Relaxed structures from a DFT study of Cd on B's site in free-standing monolayer h-BN

They can include metastable forms and reference structures, such as a clean host or a free molecule. Learned potentials proposed many of the starting structures, and made any amorphous part.

A slab (B80CdN81, charge +1), relaxed in HSE06:
162
Lattice="22.4557 0 0 -11.2278 19.4472 0 0 0 16" pbc="T T F"
B 9.983 0.001 6.825
B 12.476 0.001 6.837
N 9.979 1.441 6.829
N 12.476 1.441 6.844
B 8.734 2.162 6.849
B 11.228 2.162 6.831
N 8.731 3.601 6.841
N 11.227 3.601 6.831
B 9.981 4.322 6.828
B 12.474 4.322 6.843
N 7.484 5.76 6.841
N 9.979 5.761 6.824
N 12.474 5.761 6.836
B 6.239 6.483 6.849
B 8.733 6.482 6.826
B 11.227 6.482 6.826
B 13.72 6.482 6.846
N 3.743 7.923 6.846
N 6.237 7.921 6.829
N 8.732 7.922 6.825
N 11.226 7.922 6.831
N 13.721 7.922 6.838
N 16.216 7.922 6.849
B -2.499 8.646 6.85
B 2.497 8.646 6.838
B 4.993 8.645 6.827
B 7.486 8.643 6.827
B 9.98 8.642 6.835
B 12.473 8.641 6.84
B 14.967 8.641 6.839
B 17.461 8.644 6.842
N -4.992 10.083 6.821
N -2.496 10.083 6.811
N 0 10.083 6.808
N 2.496 10.083 6.808
N 4.991 10.084 6.816
N 7.486 10.084 6.837
N 14.968 10.082 6.842
B -3.744 10.803 6.809
B -1.249 10.804 6.798
B 1.248 10.805 6.798
B 3.744 10.805 6.808
B 6.239 10.804 6.832
B 16.216 10.8 6.835
N -3.744 12.244 6.805
N -1.248 12.244 6.783
N 1.248 12.244 6.785
N 3.744 12.245 6.808
B -4.99 12.96 6.839
B -2.495 12.964 6.793
B 0.001 12.965 6.781
B 2.496 12.966 6.798
B 4.992 12.965 6.84
N -2.496 14.405 6.801
N 0 14.406 6.783
N 2.497 14.406 6.807
B -3.741 15.123 6.84
B -1.246 15.126 6.792
B 1.249 15.126 6.797
B 3.744 15.126 6.846
N -1.248 16.567 6.802
N 1.249 16.567 6.809
B -2.492 17.287 6.831
B 0.002 17.287 6.806
B 2.496 17.288 6.843
N -2.495 18.728 6.84
N 0.001 18.728 6.816
B 7.492 0.001 6.888
B 14.968 0.002 6.916
N 7.481 1.441 6.887
N 14.973 1.442 6.926
B 6.24 2.163 6.941
B 13.723 2.162 6.878
N 6.235 3.6 6.911
N 13.722 3.601 6.872
B 4.994 4.322 6.943
B 7.487 4.323 6.86
B 14.967 4.323 6.902
N 4.989 5.759 6.891
N 14.968 5.761 6.875
N 17.463 5.762 6.939
B 1.249 6.49 6.946
B 3.747 6.488 6.894
B 16.213 6.483 6.884
B 18.703 6.49 6.932
N -3.746 7.924 6.867
N -1.25 7.923 6.881
N 1.247 7.922 6.871
B -0.001 8.646 6.851
N 9.98 10.083 6.86
N 12.474 10.082 6.862
B 8.734 10.803 6.866
B 11.227 10.8 6.887
B 13.721 10.799 6.871
N -6.238 12.241 6.854
N 6.24 12.245 6.853
N 8.735 12.245 6.913
N 13.721 12.242 6.92
B 7.486 12.962 6.906
B 14.972 12.953 6.914
N -4.991 14.403 6.867
N 4.993 14.406 6.868
B -6.234 15.115 6.948
B 6.237 15.124 6.941
N -3.744 16.566 6.86
N 3.745 16.568 6.87
B -4.983 17.284 6.934
B 4.989 17.287 6.945
N 2.496 18.729 6.858
N 4.985 1.44 7.045
B 16.215 2.163 6.997
N 3.739 3.597 7.049
N 16.216 3.602 6.971
B 17.457 4.325 7.007
N -2.502 5.771 7
N -0.002 5.766 7.018
N 2.497 5.766 6.961
B -1.255 6.492 6.964
N 11.228 12.243 6.952
B 9.981 12.961 6.981
B 12.474 12.956 6.987
N -7.481 14.395 6.981
N 7.486 14.403 6.964
N -6.236 16.562 7.003
N 6.238 16.566 7.001
N -4.986 18.726 6.951
N 4.989 18.729 6.972
B 5.013 0.002 7.062
B 17.454 0.002 7.092
N 17.466 1.444 7.108
B 3.746 2.162 7.136
N 18.708 3.604 7.126
B 2.509 4.34 7.07
B 19.938 4.345 7.127
N 9.984 14.404 7.092
N 12.476 14.4 7.106
B 8.729 15.114 7.082
B 13.731 15.095 7.107
B 7.475 17.28 7.15
B 18.704 2.165 7.22
N 1.256 3.626 7.222
B -0.006 4.348 7.176
B 11.227 15.116 7.203
N -8.714 16.537 7.247
N 8.724 16.55 7.214
B -7.466 17.268 7.162
N -7.46 18.721 7.211
N 7.467 18.727 7.22
N -1.263 3.632 7.264
N 2.488 1.436 7.367
N 11.23 16.557 7.44
N 19.954 1.446 7.452
B 1.28 2.22 7.469
B 21.158 2.224 7.517
B 12.505 17.211 7.505
B 9.943 17.259 7.499
B -8.665 19.444 7.464
B 8.691 19.427 7.505
N 9.84 18.644 7.832
N 0.002 1.71 7.943
N -9.745 18.592 7.937
Cd 11.179 19.415 9.219

A slab (B80CdN81, net moment 1 μB), relaxed in HSE06:
162
Lattice="22.4557 0 0 -11.2278 19.4472 0 0 0 16" pbc="T T F"
Cd 0.017 0.004 6.757
N 9.669 18.551 7.722
N 0.047 1.663 8.07
N -9.768 18.663 8.071
B 9.879 17.248 8.236
B 8.646 19.378 8.241
N 11.203 16.574 8.342
N 19.953 1.414 8.354
B 21.192 2.177 8.376
B -9.97 17.271 8.368
B 2.563 0.004 8.48
B 1.292 2.214 8.483
N 2.524 1.456 8.58
B 18.721 2.139 8.633
B 11.214 15.146 8.623
N -1.252 3.604 8.668
N 18.717 3.586 8.742
N 12.464 14.417 8.737
N 8.7 16.54 8.707
N -8.732 16.562 8.673
N 7.445 18.711 8.712
N 17.467 1.434 8.791
B 3.756 2.168 8.83
N 1.27 3.629 8.758
B 0.001 4.324 8.784
B 19.956 4.318 8.768
N 9.975 14.411 8.781
B 13.718 15.125 8.77
B -7.483 17.286 8.793
B 7.462 17.273 8.811
N -7.449 18.731 8.768
B 5.01 0.005 8.93
N 5 1.446 8.944
B 16.225 2.154 8.915
N 3.753 3.607 8.938
N 16.221 3.596 8.911
B 2.511 4.336 8.92
B 17.471 4.31 8.859
N -2.495 5.756 8.894
N 0 5.757 8.94
N 17.469 5.754 8.918
B 18.713 6.477 8.937
N 11.225 12.25 8.903
N 13.717 12.252 8.916
B 9.979 12.975 8.906
B 12.468 12.977 8.854
B 14.966 12.968 8.938
N -7.49 14.408 8.899
B 8.719 15.12 8.855
B 6.225 19.438 8.863
N 14.975 1.439 9.034
B 14.975 4.318 8.986
N 2.501 5.769 9.039
N 14.973 5.76 8.989
B -1.25 6.478 8.961
B 1.247 6.48 9.033
B 13.726 6.482 9.025
B 16.221 6.477 8.966
N -3.743 7.918 8.999
N -1.249 7.917 9.045
N 13.724 7.924 9.013
N 16.219 7.92 8.989
B -4.991 8.641 9.007
B -2.497 8.639 9.047
B 12.477 8.647 9.022
B 14.971 8.644 8.998
N -4.992 10.082 9.031
N 9.982 10.088 9.044
N 12.475 10.088 8.985
N 14.968 10.086 8.988
B -6.24 10.805 9.007
B 11.227 10.811 8.979
B 13.72 10.81 8.964
N -6.242 12.246 9.001
N 8.734 12.25 9.025
B -4.995 12.965 9.05
N 7.48 14.401 9.035
B -6.243 15.126 8.968
N -6.241 16.568 8.95
N 6.226 16.559 9.028
B -4.992 17.286 9.044
N 4.983 18.724 9.043
B 7.491 0.001 9.121
N 7.489 1.443 9.122
N 12.48 1.441 9.147
B 6.244 2.165 9.058
B 13.729 2.159 9.081
N 6.244 3.605 9.088
N 8.738 3.604 9.149
N 11.233 3.603 9.132
N 13.727 3.6 9.051
B 4.997 4.325 9.054
B 7.491 4.325 9.133
B 9.986 4.324 9.139
B 12.481 4.322 9.086
N 4.994 5.765 9.115
N 7.49 5.765 9.146
N 9.985 5.765 9.124
N 12.479 5.763 9.066
B 3.747 6.487 9.111
B 6.242 6.486 9.147
B 8.738 6.486 9.136
B 11.232 6.485 9.088
N 1.246 7.919 9.111
N 8.736 7.927 9.126
N 11.23 7.926 9.063
B -0.003 8.639 9.107
B 7.489 8.648 9.147
B 9.983 8.648 9.08
N -2.498 10.08 9.093
N 7.488 10.088 9.138
B -3.746 10.802 9.074
B -1.251 10.8 9.144
B 8.735 10.811 9.072
N -3.747 12.243 9.095
B -2.5 12.963 9.146
B 7.484 12.965 9.079
N -4.996 14.406 9.051
B -3.748 15.125 9.114
B 6.233 15.122 9.09
N -3.747 16.566 9.121
B 4.985 17.284 9.094
N -4.981 18.728 9.05
B 3.742 19.445 9.088
B 9.983 0 9.19
B 12.477 0 9.179
N 9.984 1.442 9.176
B 8.737 2.163 9.154
B 11.233 2.162 9.155
N 3.744 7.924 9.163
N 6.241 7.926 9.168
B 2.494 8.641 9.163
B 4.992 8.645 9.181
N -0.003 10.079 9.158
N 2.493 10.081 9.202
N 4.991 10.084 9.199
B 1.244 10.801 9.199
B 3.741 10.802 9.214
B 6.239 10.806 9.17
N -1.252 12.241 9.175
N 1.244 12.241 9.226
N 3.74 12.242 9.229
N 6.237 12.244 9.162
B -0.004 12.962 9.214
B 2.492 12.962 9.237
B 4.989 12.963 9.198
N -2.5 14.404 9.163
N -0.005 14.403 9.229
N 2.491 14.403 9.243
N 4.987 14.402 9.185
B -1.252 15.124 9.204
B 1.244 15.124 9.24
B 3.74 15.124 9.211
N -1.251 16.565 9.21
N 1.245 16.565 9.235
N 3.739 16.564 9.189
B -2.498 17.286 9.172
B -0.002 17.285 9.222
B 2.493 17.285 9.204
N -2.493 18.727 9.173
N 0.001 18.727 9.208
N 2.494 18.726 9.17

A slab (B80CdN81, net moment 1 μB), relaxed in HSE06:
162
Lattice="22.4557 0 0 -11.2278 19.4472 0 0 0 16" pbc="T T F"
Cd 11.228 19.426 6.728
N -9.713 18.621 7.878
N 9.706 18.613 7.858
N 0.003 1.697 8.028
N 11.226 16.579 8.311
B -9.919 17.268 8.28
B 9.914 17.266 8.274
B 8.647 19.401 8.344
B 1.299 2.195 8.42
B 21.159 2.193 8.412
B -8.648 19.406 8.357
N 2.521 1.433 8.471
N 19.936 1.431 8.456
B 11.227 15.153 8.607
B 3.751 2.153 8.747
B 18.706 2.151 8.73
N -1.262 3.616 8.674
N 1.264 3.617 8.682
B 0 4.325 8.749
N 12.472 14.417 8.748
N -8.716 16.552 8.692
N 8.714 16.551 8.698
N 3.748 3.597 8.846
N 18.708 3.596 8.826
B 2.511 4.329 8.828
B 19.945 4.329 8.812
N 9.983 14.416 8.755
B -8.729 15.125 8.812
B 8.728 15.124 8.823
B -7.473 17.278 8.82
B 7.472 17.277 8.824
N -7.443 18.721 8.767
N 7.444 18.719 8.765
N 4.996 1.44 8.901
N 17.46 1.439 8.887
B 17.462 4.318 8.95
N -2.499 5.762 8.933
N 0 5.756 8.91
N 11.228 12.252 8.897
B 9.983 12.979 8.879
B 12.472 12.979 8.871
B -6.22 19.443 8.935
B 6.221 19.442 8.929
B 6.239 2.159 9.025
B 16.218 2.159 9.009
N 6.24 3.601 9.031
N 16.216 3.601 9.009
B 4.994 4.318 8.974
N 2.5 5.763 8.953
N 4.992 5.759 9.03
N 17.464 5.759 9.001
B -1.249 6.479 8.967
B 1.25 6.479 8.978
B 3.747 6.483 9.026
B 16.216 6.482 9.047
B 18.709 6.483 9
N 9.982 10.089 9.021
N 12.474 10.089 9.01
B 8.736 10.812 9.03
B 11.228 10.813 8.978
B 13.72 10.812 9.01
N 8.737 12.252 8.981
N 13.719 12.252 8.962
B -7.487 12.967 9.006
B 7.487 12.968 9.029
N -7.485 14.405 8.971
N 7.485 14.404 8.99
B -6.239 15.123 9.045
N -6.234 16.562 9.016
N 6.233 16.562 9.025
B 14.968 -0.001 9.149
N 7.485 1.441 9.125
N 14.971 1.441 9.114
N 8.733 3.602 9.139
N 13.723 3.602 9.125
B 7.487 4.322 9.092
B 9.981 4.323 9.146
B 12.475 4.323 9.138
B 14.969 4.322 9.071
N 7.486 5.763 9.094
N 9.981 5.764 9.12
N 12.475 5.764 9.111
N 14.969 5.763 9.069
B 6.239 6.482 9.077
B 8.734 6.485 9.104
B 11.228 6.486 9.104
B 13.722 6.485 9.085
N -3.744 7.921 9.059
N -1.248 7.917 9.056
N 1.248 7.917 9.068
N 3.744 7.921 9.089
N 6.239 7.923 9.098
N 8.734 7.926 9.088
N 11.228 7.927 9.072
N 13.722 7.926 9.067
N 16.216 7.923 9.065
B -4.992 8.643 9.077
B -2.496 8.64 9.086
B 0 8.638 9.096
B 2.496 8.64 9.108
B 4.992 8.643 9.11
B 7.487 8.647 9.092
B 9.981 8.649 9.063
B 12.475 8.649 9.052
B 14.968 8.647 9.063
N -4.992 10.083 9.103
N -2.496 10.079 9.138
N 4.992 10.083 9.136
N 7.488 10.088 9.081
N 14.968 10.087 9.053
B -6.24 10.806 9.08
B -3.744 10.802 9.138
B 6.24 10.806 9.111
N -6.24 12.245 9.079
N 6.24 12.245 9.107
B -4.992 12.963 9.13
N -4.991 14.403 9.136
B 6.239 15.123 9.062
B -4.99 17.283 9.108
B 4.99 17.283 9.113
N -4.982 18.725 9.093
N 4.982 18.725 9.092
B 7.488 -0.001 9.154
B 9.981 0 9.236
B 12.475 0 9.234
N 9.98 1.441 9.21
N 12.476 1.441 9.206
B 8.732 2.161 9.163
B 11.228 2.161 9.198
B 13.724 2.161 9.153
N 11.228 3.603 9.167
N 0 10.077 9.158
N 2.495 10.079 9.161
B -1.248 10.8 9.173
B 1.248 10.8 9.184
B 3.744 10.802 9.166
N -3.744 12.241 9.167
N -1.248 12.24 9.214
N 1.248 12.24 9.225
N 3.744 12.241 9.192
B -2.496 12.961 9.207
B 0 12.961 9.238
B 2.496 12.961 9.224
B 4.992 12.963 9.156
N -2.496 14.402 9.231
N 2.496 14.402 9.244
N 4.991 14.403 9.157
B -3.745 15.123 9.192
B 3.745 15.123 9.206
N -3.743 16.564 9.195
N 3.743 16.564 9.204
B -2.496 17.284 9.235
B 2.496 17.284 9.239
N -2.494 18.726 9.224
N 2.494 18.726 9.223
N 0 14.401 9.265
B -1.248 15.122 9.26
B 1.248 15.123 9.265
N -1.248 16.564 9.269
N 1.248 16.564 9.272
B 0 17.284 9.272
N 0 18.726 9.261

A slab (B80CdN81, charge +2, net moment 1 μB), relaxed in HSE06:
162
Lattice="22.4557 0 0 -11.2278 19.4472 0 0 0 16" pbc="T T F"
B 9.981 0.002 6.81
B 12.476 0 6.811
N 9.98 1.441 6.812
N 12.476 1.441 6.815
B 8.734 2.16 6.841
B 11.227 2.16 6.805
B 13.724 2.163 6.847
N 8.732 3.602 6.83
N 11.228 3.601 6.802
N 13.724 3.601 6.838
B 9.98 4.323 6.805
B 12.477 4.321 6.81
N 7.485 5.761 6.831
N 9.98 5.762 6.796
N 12.476 5.762 6.803
N 14.971 5.762 6.846
B 6.238 6.483 6.844
B 8.734 6.481 6.804
B 11.226 6.481 6.795
B 13.723 6.484 6.816
N 3.744 7.923 6.844
N 6.238 7.922 6.815
N 8.733 7.923 6.8
N 11.228 7.923 6.8
N 13.723 7.923 6.812
N 16.218 7.922 6.833
B -4.991 8.645 6.833
B -2.495 8.642 6.846
B -0.001 8.642 6.85
B 2.496 8.645 6.835
B 4.992 8.642 6.815
B 7.484 8.642 6.804
B 9.981 8.644 6.806
B 12.477 8.642 6.812
B 14.969 8.642 6.821
N -4.99 10.083 6.816
N -2.495 10.083 6.809
N 0 10.083 6.804
N 2.495 10.083 6.798
N 4.991 10.084 6.798
N 7.486 10.084 6.811
N 9.981 10.084 6.831
N 12.475 10.083 6.839
N 14.97 10.084 6.829
B -6.236 10.802 6.828
B -3.744 10.803 6.806
B -1.247 10.805 6.794
B 1.249 10.803 6.788
B 3.742 10.803 6.791
B 6.238 10.804 6.809
B 8.735 10.803 6.84
N -6.238 12.243 6.849
N -3.743 12.245 6.804
N -1.248 12.244 6.777
N 1.248 12.244 6.772
N 3.743 12.245 6.789
N 6.239 12.244 6.831
B -4.991 12.965 6.836
B -2.494 12.964 6.789
B -0.001 12.964 6.77
B 2.496 12.967 6.779
B 4.992 12.964 6.82
N -2.496 14.406 6.796
N 0 14.406 6.769
N 2.497 14.406 6.787
B -3.744 15.125 6.838
B -1.248 15.128 6.782
B 1.249 15.125 6.778
B 3.742 15.125 6.828
N -1.248 16.567 6.79
N 1.248 16.567 6.788
B -2.493 17.286 6.825
B -0.001 17.286 6.788
B 2.495 17.289 6.822
N -2.495 18.728 6.835
N 0 18.728 6.795
N 2.495 18.728 6.835
B 7.488 0.001 6.893
B 14.966 0.001 6.895
N 7.484 1.442 6.894
N 14.972 1.442 6.9
N 6.238 3.601 6.927
N 16.218 3.601 6.939
B 7.485 4.322 6.858
B 14.969 4.321 6.87
N 4.991 5.761 6.9
N 17.466 5.76 6.915
B 3.746 6.485 6.903
B 16.219 6.481 6.861
B 18.709 6.485 6.916
N -3.743 7.923 6.859
N -1.248 7.921 6.879
N 1.248 7.922 6.874
B 11.227 10.802 6.861
B 13.722 10.804 6.853
N 8.735 12.245 6.891
N 11.228 12.244 6.928
N 13.721 12.245 6.904
B 7.484 12.96 6.889
B 14.97 12.96 6.904
N -4.992 14.406 6.865
N 4.992 14.406 6.852
B -6.235 15.121 6.944
B 6.237 15.122 6.933
N -3.743 16.567 6.86
N 3.744 16.567 6.854
B -4.986 17.288 6.94
B 4.987 17.287 6.936
B 6.239 2.164 6.961
B 16.217 2.163 6.97
B 4.994 4.321 6.966
B 17.463 4.323 6.978
N -2.498 5.766 6.986
N 0 5.764 7.023
N 2.498 5.766 6.977
B -1.25 6.487 6.96
B 1.251 6.486 6.955
B 9.982 12.962 6.96
B 12.475 12.961 6.965
N -7.484 14.401 6.97
N 7.484 14.401 6.958
N -6.236 16.565 7.005
N 6.237 16.565 6.999
N -4.986 18.728 6.963
N 4.986 18.728 6.964
B 5.008 0.004 7.085
B 17.448 0.004 7.088
N 4.991 1.443 7.08
N 17.466 1.442 7.086
N 3.745 3.601 7.086
N 18.712 3.601 7.095
B 2.508 4.337 7.096
B 19.948 4.335 7.103
N 9.982 14.404 7.077
N 12.474 14.403 7.081
B 8.728 15.107 7.081
B 13.728 15.108 7.087
B 3.749 2.164 7.182
B 18.707 2.164 7.188
N -1.257 3.622 7.244
N 1.258 3.623 7.241
B 0 4.34 7.178
B 11.227 15.118 7.178
N -8.72 16.547 7.228
N 8.719 16.546 7.227
B -7.471 17.278 7.162
B 7.469 17.277 7.16
N -7.462 18.725 7.228
N 7.462 18.725 7.23
N 2.5 1.443 7.411
N 19.957 1.442 7.414
N 11.227 16.56 7.406
B 2.552 0 7.485
B 19.903 -0.001 7.489
B -1.276 2.21 7.494
B 1.278 2.211 7.492
B -9.952 17.236 7.483
B 9.951 17.234 7.485
N 0.001 1.666 7.903
N -9.788 18.615 7.889
N 9.785 18.612 7.899
Cd -11.225 19.442 9.231

A slab (B80CdN81, charge -1), relaxed in r2SCAN+rVV10:
162
Lattice="22.4948 0 0 -11.2474 19.4811 0 0 0 16" pbc="T T F"
N -2.5 10.099 6.73
N 0 10.098 6.707
N 2.5 10.099 6.733
B -3.75 10.822 6.748
B -1.25 10.82 6.7
B 1.25 10.82 6.701
N -3.751 12.266 6.73
N -1.251 12.265 6.676
N 1.251 12.265 6.677
N 3.752 12.266 6.733
B -2.502 12.988 6.7
B 0 12.987 6.671
B 2.502 12.988 6.701
N -2.502 14.432 6.706
N 0 14.431 6.676
N 2.502 14.432 6.708
B -1.252 15.154 6.699
B 1.252 15.154 6.7
N -1.251 16.597 6.73
N 1.251 16.597 6.729
B 0 17.318 6.747
B 9.995 0 6.835
B 12.5 0 6.834
N -3.749 7.935 6.835
N -1.25 7.933 6.802
N 1.25 7.933 6.804
N 3.75 7.935 6.839
B -4.998 8.656 6.835
B -2.498 8.653 6.784
B 0 8.652 6.766
B 2.499 8.653 6.787
B 4.998 8.656 6.839
N -5 10.101 6.795
N 5 10.101 6.8
B -6.25 10.825 6.837
B 3.751 10.822 6.751
B 6.25 10.825 6.841
N -6.25 12.266 6.838
N 6.251 12.266 6.841
B -5.003 12.99 6.786
B 5.003 12.99 6.789
N -5.002 14.432 6.803
N 5.003 14.432 6.805
B -3.755 15.155 6.766
B 3.755 15.155 6.767
N -3.753 16.597 6.803
N 3.753 16.597 6.802
B -2.504 17.318 6.785
B 2.504 17.318 6.784
N -2.501 18.761 6.836
N 0 18.761 6.794
N 2.501 18.761 6.834
B 7.493 -0.001 6.927
B 15.002 -0.001 6.925
N 9.996 1.443 6.882
N 12.5 1.443 6.881
B 8.741 2.162 6.938
B 11.248 2.163 6.893
B 13.754 2.162 6.935
N 11.248 3.607 6.922
B 9.995 4.327 6.938
B 12.5 4.327 6.936
N 9.997 5.771 6.941
N 12.498 5.772 6.939
B -3.746 6.489 6.925
B -1.248 6.486 6.912
B 1.249 6.486 6.914
B 3.746 6.489 6.929
B 6.243 6.488 6.941
B 8.745 6.492 6.941
B 11.248 6.493 6.939
B 13.75 6.492 6.937
B 16.252 6.488 6.936
N 6.248 7.935 6.887
N 8.748 7.937 6.926
N 11.248 7.937 6.942
N 13.748 7.937 6.923
N 16.247 7.935 6.882
B 7.497 8.659 6.899
B 9.997 8.661 6.942
B 12.498 8.661 6.94
B 14.998 8.659 6.894
N 7.5 10.103 6.888
N 14.995 10.103 6.885
B 8.75 10.83 6.944
B 13.745 10.83 6.941
B -7.501 12.992 6.93
B 7.501 12.992 6.932
B -6.255 15.157 6.915
B 6.255 15.157 6.916
B -5.006 17.319 6.914
B 5.007 17.319 6.913
N 7.492 1.443 6.98
N 15.003 1.443 6.976
N 8.746 3.606 6.959
N 13.749 3.606 6.955
B 7.492 4.325 6.995
B 15.004 4.325 6.99
N -2.501 5.773 6.972
N 0 5.771 6.979
N 2.502 5.773 6.975
N 4.996 5.767 6.981
N 7.496 5.77 6.96
N 14.999 5.77 6.956
N 17.499 5.767 6.977
N 9.998 10.104 6.963
N 12.497 10.104 6.962
B 11.248 10.831 6.998
N 8.751 12.271 6.985
N 13.744 12.271 6.983
N -7.498 14.428 6.977
N 7.499 14.428 6.978
N -6.25 16.596 6.98
N 6.25 16.595 6.98
N -4.997 18.761 6.974
N 4.997 18.761 6.972
B 6.234 2.16 7.091
B 16.261 2.16 7.087
N 6.246 3.606 7.07
N 16.249 3.606 7.066
B 4.987 4.319 7.092
B 17.508 4.319 7.088
N 11.248 12.269 7.075
B 10.001 13.002 7.096
B 12.494 13.002 7.095
N 4.994 1.443 7.228
N 17.501 1.443 7.226
N 3.747 3.603 7.229
N 18.748 3.603 7.226
B -2.498 4.331 7.159
B 0 4.33 7.203
B 2.498 4.331 7.162
N 10 14.434 7.233
N 12.495 14.434 7.232
B -8.745 15.152 7.164
B 8.745 15.152 7.165
B -7.497 17.316 7.205
B 7.498 17.316 7.205
B -6.247 19.478 7.161
B 6.248 19.478 7.16
N -1.263 3.634 7.31
N 1.263 3.634 7.311
N -8.731 16.57 7.313
N 8.731 16.57 7.313
N -7.469 18.757 7.312
N 7.469 18.757 7.311
B 3.726 2.151 7.4
B 18.769 2.151 7.398
B 11.248 15.179 7.403
N 2.509 1.449 7.742
N 19.986 1.449 7.741
N 11.247 16.584 7.744
B -1.243 2.245 7.802
B 1.243 2.245 7.802
B -9.924 17.282 7.804
B 9.925 17.282 7.804
B -8.681 19.435 7.803
B 8.681 19.435 7.802
N 0 1.784 8.274
N -9.703 18.59 8.274
N 9.703 18.59 8.274
Cd 0 0.001 9.329

A slab (B80CdN81, charge -1), relaxed in HSE06:
162
Lattice="22.4557 0 0 -11.2278 19.4472 0 0 0 16" pbc="T T F"
N -2.496 10.082 6.736
N 0 10.081 6.713
N 2.496 10.081 6.741
B -1.248 10.801 6.708
B 1.248 10.801 6.71
N -3.744 12.245 6.742
N -1.248 12.244 6.688
N 1.248 12.244 6.688
N 3.745 12.244 6.744
B -2.497 12.965 6.712
B 0 12.964 6.683
B 2.498 12.965 6.711
N -2.497 14.406 6.719
N 0 14.406 6.688
N 2.497 14.406 6.715
B -1.249 15.127 6.711
B 1.25 15.127 6.708
N -1.249 16.568 6.739
N 1.249 16.568 6.735
B 9.978 0 6.841
B 12.478 0 6.835
N -3.743 7.921 6.833
N -1.247 7.919 6.798
N 1.248 7.919 6.803
N 3.743 7.921 6.846
B -4.989 8.641 6.839
B -2.494 8.638 6.785
B 0 8.637 6.767
B 2.494 8.638 6.792
N -4.991 10.083 6.804
N 4.991 10.083 6.813
B -6.239 10.806 6.847
B -3.744 10.803 6.757
B 3.744 10.803 6.763
N -6.239 12.245 6.847
B -4.994 12.968 6.797
B 4.994 12.968 6.797
N -4.993 14.407 6.813
N 4.993 14.407 6.809
B -3.748 15.128 6.777
B 3.748 15.128 6.771
N -3.746 16.568 6.812
N 3.746 16.568 6.802
B -2.499 17.288 6.794
B 0 17.288 6.754
B 2.5 17.288 6.785
N -2.496 18.728 6.843
N 0 18.728 6.799
N 2.497 18.728 6.832
B 7.48 0 6.932
B 14.976 0 6.919
N 9.978 1.441 6.888
N 12.478 1.441 6.882
B 8.725 2.158 6.945
B 11.228 2.159 6.898
B 13.731 2.158 6.934
N 11.228 3.601 6.93
B 9.978 4.319 6.95
B 12.478 4.319 6.944
B -3.739 6.478 6.918
B -1.246 6.474 6.904
B 1.246 6.474 6.908
B 3.74 6.478 6.931
B 13.726 6.481 6.947
B 16.224 6.477 6.937
N 6.237 7.921 6.902
N 8.732 7.923 6.946
N 13.724 7.923 6.936
N 16.219 7.921 6.887
B 4.989 8.641 6.852
B 7.484 8.644 6.916
B 14.972 8.644 6.905
N 7.486 10.085 6.905
N 14.969 10.086 6.896
B 6.239 10.806 6.854
N 6.239 12.245 6.851
B -7.487 12.97 6.936
B 7.488 12.969 6.938
B -6.243 15.131 6.92
B 6.244 15.13 6.915
B -4.997 17.289 6.919
B 4.998 17.289 6.909
N 7.479 1.44 6.984
N 14.977 1.44 6.97
N 8.73 3.6 6.968
N 13.726 3.6 6.957
B 7.478 4.317 7.004
B 14.978 4.317 6.989
N -2.497 5.763 6.961
N 0 5.76 6.969
N 2.497 5.762 6.969
N 4.987 5.756 6.987
N 7.483 5.76 6.974
N 9.98 5.762 6.957
N 12.476 5.762 6.951
N 14.973 5.76 6.959
N 17.469 5.756 6.971
B 6.232 6.477 6.953
B 8.73 6.481 6.957
B 11.228 6.482 6.954
N 11.228 7.924 6.96
B 9.98 8.646 6.96
B 12.476 8.646 6.956
N 9.981 10.086 6.979
N 12.475 10.086 6.976
B 8.734 10.812 6.958
B 11.228 10.812 7.01
B 13.722 10.812 6.952
N 8.736 12.25 6.993
N 13.72 12.25 6.99
N -7.485 14.403 6.979
N 7.485 14.403 6.978
N -6.238 16.567 6.984
N 6.239 16.567 6.976
N -4.988 18.728 6.978
N 4.989 18.728 6.965
B 6.223 2.156 7.092
B 16.234 2.156 7.078
N 6.235 3.599 7.073
N 16.221 3.599 7.058
B -2.493 4.323 7.146
B 4.978 4.311 7.092
B 17.478 4.311 7.078
N 11.228 12.248 7.08
B 9.984 12.981 7.099
B 12.472 12.981 7.097
B 6.237 19.445 7.149
N 4.984 1.44 7.224
N 17.472 1.44 7.213
N 3.739 3.596 7.221
N 18.716 3.596 7.211
B 0 4.322 7.191
B 2.493 4.323 7.153
N 9.983 14.411 7.228
N 12.473 14.411 7.228
B -8.73 15.127 7.161
B 8.73 15.126 7.16
B -7.484 17.286 7.204
B 7.484 17.286 7.198
B -6.236 19.445 7.16
N -1.26 3.628 7.297
N 1.26 3.628 7.298
N -8.716 16.542 7.308
N 8.715 16.542 7.306
N -7.455 18.725 7.308
N 7.455 18.725 7.302
B 3.718 2.147 7.391
B 18.738 2.147 7.383
B 11.228 15.155 7.396
N 2.502 1.446 7.728
N 19.952 1.446 7.725
N 11.227 16.558 7.731
B -1.241 2.243 7.788
B 1.239 2.242 7.789
B -9.907 17.254 7.794
B 9.906 17.253 7.793
B -8.666 19.402 7.793
B 8.665 19.402 7.79
N -0.001 1.784 8.266
N -9.686 18.558 8.268
N 9.684 18.558 8.268
Cd -0.001 0.003 9.317
